Relaxed structures: Pnma BaSi2O5(100) on Fd-3m Si(100)

3 cells of BaSi2O5(100) on 7 of Si(100), with [01-1] along [01-3]; the film is strained by +2.0% and −3.8% in the plane and +0.9% along its normal. The learned potential PET-MAD placed the film on the substrate, for up to three pairs of terminations. DFT then relaxed up to 6 Å on each side of the interface, with the rest of the substrate held and the rest of the film rigid, and the same atoms of each slab alone.

The interface (18 Ba, 14 H, 90 O and 155 Si atoms), relaxed in r2SCAN+rVV10:
277
Lattice="3.8403 7.6806 0 -11.5209 3.8403 0 0 0 57.6" pbc="T T F"
H -1.918 1.659 6.938
H -9.598 5.5 6.938
H -5.758 5.5 6.938
H -1.918 5.5 6.938
H 1.923 5.5 6.938
H -5.758 9.34 6.938
H -1.918 9.34 6.938
H -9.606 3.691 8.088
H -5.766 3.69 8.088
H -1.926 3.691 8.088
H -9.606 7.531 8.088
H -5.766 7.531 8.088
H -1.926 7.531 8.088
H 1.915 7.531 8.088
Si -5.761 2.223 8.312
Si -1.92 2.223 8.312
Si -9.601 6.063 8.312
Si -5.761 6.063 8.312
Si -1.92 6.063 8.312
Si 1.92 6.063 8.312
Si -5.761 9.904 8.312
Si -3.842 1.895 9.603
Si -0.001 1.895 9.603
Si -7.682 5.736 9.603
Si -3.842 5.736 9.603
Si -0.001 5.736 9.603
Si -7.682 9.576 9.603
Si -3.842 9.576 9.603
Si -7.68 3.818 10.96
Si -3.84 3.818 10.96
Si 0 3.818 10.96
Si -7.68 7.658 10.96
Si -3.84 7.658 10.96
Si 0 7.658 10.96
Si -7.68 11.498 10.96
Si -9.601 3.842 12.316
Si -5.761 3.842 12.316
Si -1.921 3.842 12.316
Si 1.92 3.842 12.316
Si -5.761 7.683 12.316
Si -1.921 7.683 12.316
Si 1.92 7.683 12.316
Si -5.76 1.92 13.67
Si -1.92 1.92 13.67
Si -9.601 5.76 13.67
Si -5.76 5.76 13.67
Si -1.92 5.76 13.67
Si 1.92 5.76 13.67
Si -5.76 9.601 13.67
Si -3.84 1.92 15.028
Si 0 1.92 15.028
Si -7.681 5.76 15.028
Si -3.84 5.76 15.028
Si 0 5.76 15.028
Si -7.681 9.601 15.028
Si -3.84 9.601 15.028
Si 0 0 16.386
Si -7.681 3.84 16.386
Si -3.84 3.84 16.386
Si 0 3.84 16.386
Si -7.681 7.681 16.386
Si -3.84 7.681 16.386
Si 0 7.681 16.386
Si -9.601 3.84 17.743
Si -5.76 3.84 17.743
Si -1.92 3.84 17.743
Si 1.92 3.84 17.743
Si -5.76 7.681 17.743
Si -1.92 7.681 17.743
Si 1.92 7.681 17.743
Si -5.76 1.92 19.101
Si -1.92 1.92 19.101
Si -9.601 5.76 19.101
Si -5.76 5.76 19.101
Si -1.92 5.76 19.101
Si 1.92 5.76 19.101
Si -5.76 9.601 19.101
Si -3.84 1.92 20.459
Si 0 1.92 20.459
Si -7.681 5.76 20.459
Si -3.84 5.76 20.459
Si 0 5.76 20.459
Si -7.681 9.601 20.459
Si -3.84 9.601 20.459
Si 0 0 21.817
Si -7.681 3.84 21.817
Si -3.84 3.84 21.817
Si 0 3.84 21.817
Si -7.681 7.681 21.817
Si -3.84 7.681 21.817
Si 0 7.681 21.817
Si -9.601 3.84 23.174
Si -5.76 3.84 23.174
Si -1.92 3.84 23.174
Si 1.92 3.84 23.174
Si -5.76 7.681 23.174
Si -1.92 7.681 23.174
Si 1.92 7.681 23.174
Si -5.76 1.92 24.532
Si -1.92 1.92 24.532
Si -9.601 5.76 24.532
Si -5.76 5.76 24.532
Si -1.92 5.76 24.532
Si 1.92 5.76 24.532
Si -5.76 9.601 24.532
Si 0.004 5.802 25.839
Si 0.006 1.81 25.893
Si -3.836 1.962 25.878
Si -7.686 5.828 25.926
Si -3.853 5.769 25.885
Si -7.677 9.516 25.922
Si -3.845 9.603 25.907
Si 0.063 3.833 27.082
Si -7.676 3.889 27.231
Si -0.024 7.718 27.197
Si -3.86 3.869 27.254
Si -3.834 7.665 27.26
Si -7.662 11.392 27.37
Si -7.66 7.661 27.524
Si -1.833 3.903 28.45
Si -5.773 3.908 28.617
Si 1.798 7.401 28.61
Si -1.91 7.733 28.604
Si 1.77 3.901 28.698
Si -9.495 3.857 28.797
Si -5.624 7.837 28.779
Si -1.045 1.76 28.947
Si -6.786 5.874 29.462
Si -10.438 5.792 29.839
Si -1.234 5.77 29.832
Si -2.16 9.632 29.991
Si 1.137 5.673 30.107
Si -4.549 9.771 30.075
Ba -2.919 2.682 31.399
O -2.003 5.65 31.413
O 0.787 1.936 31.536
Ba -7.693 10.52 31.507
Ba -4.748 6.775 31.741
O -4.876 9.9 31.827
O -7.16 8.189 32.378
O 1.716 8.224 32.428
O -4.643 4.393 32.457
Si -1.517 5.75 32.966
O -6.379 2.456 33.147
Si -10.289 5.848 33.081
O -8.704 6.054 33.128
O -0.005 6.22 33.091
Si -4.11 9.881 33.265
Si -7.633 7.208 33.499
Si 1.198 7.211 33.509
Si -5.163 3.426 33.578
O -1.69 4.291 33.661
O -10.65 4.403 33.771
O -2.463 6.777 33.778
O 2.448 6.25 33.929
O -3.944 2.415 33.962
O 0.536 3.1 34.045
O -6.332 6.346 33.99
O -4.326 8.417 33.966
O -8.452 3.245 34.392
Si -0.798 3.579 34.858
Si -3.357 7.497 34.936
O -8.22 7.869 34.891
O 0.685 7.872 34.926
Si -9.881 3.683 35.035
O -5.566 4.117 35.006
Si -3.232 1.789 35.273
O -1.674 2.278 35.326
Si -8.411 9.45 35.257
Si -5.796 5.693 35.356
O -6.884 10.017 35.387
O -4.319 6.348 35.617
O -2.643 8.209 36.149
O -0.485 4.42 36.163
O -9.665 4.464 36.39
O 2.354 5.772 36.64
O -3.947 2.014 36.669
O -6.642 5.787 36.692
Ba -6.581 2.984 37.156
Ba -9.141 6.825 37.156
Ba -0.18 6.825 37.156
Ba -2.25 3.175 38.31
Ba -4.81 7.015 38.31
Ba -7.37 10.856 38.31
O 0.451 1.908 38.913
O -4.789 4.166 38.896
O -2.109 5.749 38.913
O -7.349 8.006 38.896
O 1.612 8.006 38.896
O -4.669 9.589 38.913
O -7.187 3.928 39.902
O 1.774 3.928 39.902
O -0.786 7.769 39.902
Si 0.708 2.738 40.232
Si -5.627 4.292 40.229
Si -1.852 6.579 40.232
Si -8.187 8.132 40.229
Si 0.774 8.132 40.229
Si -4.412 10.419 40.232
O -3.134 2 40.742
O -9.64 3.433 40.746
O -0.68 3.433 40.746
O -5.694 5.84 40.742
O -3.24 7.274 40.746
O -8.255 9.681 40.742
O -5.158 3.431 41.535
O -10.179 5.841 41.544
O -1.218 5.841 41.544
O -7.718 7.271 41.535
O 1.243 7.271 41.535
O -3.778 9.682 41.544
Si -3.77 2.736 42.052
Si -10.106 4.293 42.055
Si -1.145 4.293 42.055
Si -6.33 6.577 42.052
Si 2.63 6.577 42.052
Si -3.706 8.133 42.055
O -0.143 0.083 42.384
O -2.703 3.924 42.384
O -5.264 7.764 42.384
O -4.029 1.907 43.371
O -9.267 4.168 43.386
O -0.306 4.168 43.386
O -6.589 5.747 43.371
O 2.371 5.747 43.371
O -2.866 8.008 43.386
Ba -6.727 3.174 43.974
Ba -9.287 7.014 43.974
Ba -0.327 7.014 43.974
Ba -2.1 2.984 45.129
Ba -4.66 6.825 45.129
Ba -7.22 10.665 45.129
O 0.441 1.996 45.718
O -4.797 4.249 45.731
O -2.119 5.836 45.718
O -7.357 8.089 45.731
O 1.604 8.089 45.731
O -4.679 9.677 45.718
O -6.117 2.235 46.729
O -8.677 6.075 46.729
O 0.283 6.076 46.729
Si -10.236 5.68 47.041
Si -1.275 5.68 47.041
Si -3.835 9.52 47.041
Si -5.057 3.436 47.054
Si -7.617 7.276 47.054
Si 1.343 7.277 47.054
O -3.671 2.772 47.596
O -10.15 4.133 47.55
O -1.189 4.133 47.55
O -6.231 6.612 47.596
O 2.73 6.612 47.596
O -3.749 7.973 47.55
O -5.721 4.195 48.341
O -8.281 8.035 48.341
O 0.679 8.035 48.341
O 0.796 2.668 48.361
O -1.765 6.508 48.361
O -4.325 10.348 48.361
Si -3.212 1.905 48.91
Si -9.55 3.396 48.889
Si -0.589 3.396 48.889
Si -5.772 5.745 48.91
Si -3.149 7.236 48.889
Si -8.332 9.586 48.91
O -1.651 2.219 49.2
O -4.211 6.059 49.2
O -6.771 9.9 49.2
O -4.14 1.952 50.18
O -9.18 4.259 50.152
O -0.22 4.259 50.152
O -6.7 5.792 50.18
O 2.261 5.792 50.18
O -2.78 8.099 50.152
Ba -6.549 2.926 50.536
Ba -9.109 6.767 50.536
Ba -0.148 6.767 50.536

The strained slab of Pnma BaSi2O5(100) alone (18 Ba, 90 O and 36 Si atoms), relaxed in r2SCAN+rVV10:
144
Lattice="3.8403 7.6806 0 -11.5209 3.8403 0 0 0 32" pbc="T T F"
Ba -1.999 2.917 6.622
Ba -4.559 6.757 6.622
Ba -7.118 10.598 6.622
O 0.401 1.979 6.955
O -4.601 4.229 7.001
O -2.159 5.819 6.955
O -7.16 8.07 7.001
O 1.8 8.069 7
O -4.718 9.66 6.955
O -6.068 2.198 7.928
O -8.629 6.04 7.926
O 0.332 6.039 7.927
Si -10.197 5.77 8.23
Si -1.236 5.769 8.23
Si -3.796 9.61 8.23
Si -4.981 3.35 8.252
Si -7.541 7.191 8.252
Si 1.419 7.191 8.252
O -3.606 2.587 8.753
O -10.188 4.225 8.819
O -1.227 4.225 8.82
O -6.167 6.426 8.753
O 2.794 6.426 8.753
O -3.788 8.065 8.819
O -8.082 2.838 9.521
O 0.879 2.838 9.521
O -1.682 6.679 9.521
O -5.544 4.077 9.608
O -8.104 7.918 9.607
O 0.856 7.918 9.607
Si -3.1 1.79 10.088
Si -9.485 3.457 10.082
Si -0.524 3.457 10.082
Si -5.66 5.63 10.088
Si -3.085 7.297 10.082
Si -8.22 9.471 10.088
O -1.546 2.216 10.382
O -4.106 6.056 10.381
O -6.666 9.897 10.381
O -3.956 1.939 11.405
O -9.247 4.255 11.421
O -0.286 4.255 11.421
O -6.516 5.78 11.405
O 2.444 5.78 11.405
O -2.847 8.095 11.421
Ba -6.492 2.964 12.01
Ba -9.053 6.804 12.01
Ba -0.092 6.804 12.01
Ba -2.162 3.155 13.163
Ba -4.722 6.995 13.163
Ba -7.282 10.835 13.163
O 0.54 1.888 13.766
O -4.701 4.146 13.75
O -2.021 5.728 13.766
O -7.261 7.986 13.75
O 1.7 7.986 13.75
O -4.581 9.569 13.766
O -7.099 3.908 14.756
O 1.862 3.908 14.756
O -0.698 7.748 14.756
Si 0.797 2.718 15.085
Si -5.538 4.272 15.082
Si -1.763 6.558 15.085
Si -8.099 8.112 15.082
Si 0.862 8.112 15.082
Si -4.324 10.399 15.085
O -3.046 1.98 15.595
O -9.552 3.413 15.6
O -0.591 3.413 15.6
O -5.606 5.82 15.595
O -3.151 7.253 15.6
O -8.166 9.66 15.595
O -5.07 3.411 16.389
O -10.09 5.821 16.397
O -1.13 5.821 16.397
O -7.63 7.251 16.389
O 1.331 7.251 16.389
O -3.69 9.661 16.397
Si -3.682 2.716 16.906
Si -10.018 4.273 16.909
Si -1.057 4.273 16.909
Si -6.242 6.556 16.906
Si 2.718 6.556 16.906
Si -3.618 8.113 16.909
O -0.055 0.063 17.238
O -2.615 3.903 17.238
O -5.175 7.744 17.238
O -3.941 1.887 18.225
O -9.179 4.148 18.239
O -0.218 4.148 18.239
O -6.501 5.727 18.225
O 2.459 5.727 18.225
O -2.778 7.988 18.239
Ba -6.639 3.154 18.827
Ba -9.199 6.994 18.827
Ba -0.239 6.994 18.827
Ba -2.011 2.964 19.983
Ba -4.572 6.804 19.983
Ba -7.132 10.645 19.983
O 0.529 1.976 20.572
O -4.709 4.229 20.585
O -2.031 5.816 20.572
O -7.269 8.069 20.585
O 1.692 8.069 20.585
O -4.591 9.656 20.572
O -6.029 2.215 21.582
O -8.589 6.055 21.582
O 0.372 6.055 21.582
Si -4.969 3.416 21.907
Si -10.147 5.66 21.894
Si -1.187 5.66 21.894
Si -7.529 7.256 21.907
Si 1.432 7.256 21.907
Si -3.747 9.5 21.894
O -3.582 2.752 22.449
O -10.062 4.113 22.404
O -1.101 4.113 22.404
O -6.143 6.592 22.449
O 2.818 6.592 22.449
O -3.661 7.953 22.404
O 0.884 2.648 23.215
O -5.633 4.174 23.195
O -1.676 6.488 23.215
O -8.193 8.015 23.195
O 0.768 8.015 23.195
O -4.237 10.328 23.215
Si -9.462 3.376 23.742
Si -0.501 3.376 23.742
Si -3.061 7.216 23.742
Si -3.123 1.885 23.763
Si -5.684 5.725 23.763
Si -8.244 9.565 23.763
O -1.562 2.199 24.053
O -4.123 6.039 24.053
O -6.683 9.88 24.053
O -4.051 1.931 25.034
O -9.092 4.238 25.005
O -0.131 4.239 25.005
O -6.612 5.772 25.034
O 2.349 5.772 25.034
O -2.692 8.079 25.005
Ba -6.46 2.906 25.389
Ba -9.021 6.747 25.389
Ba -0.06 6.747 25.389
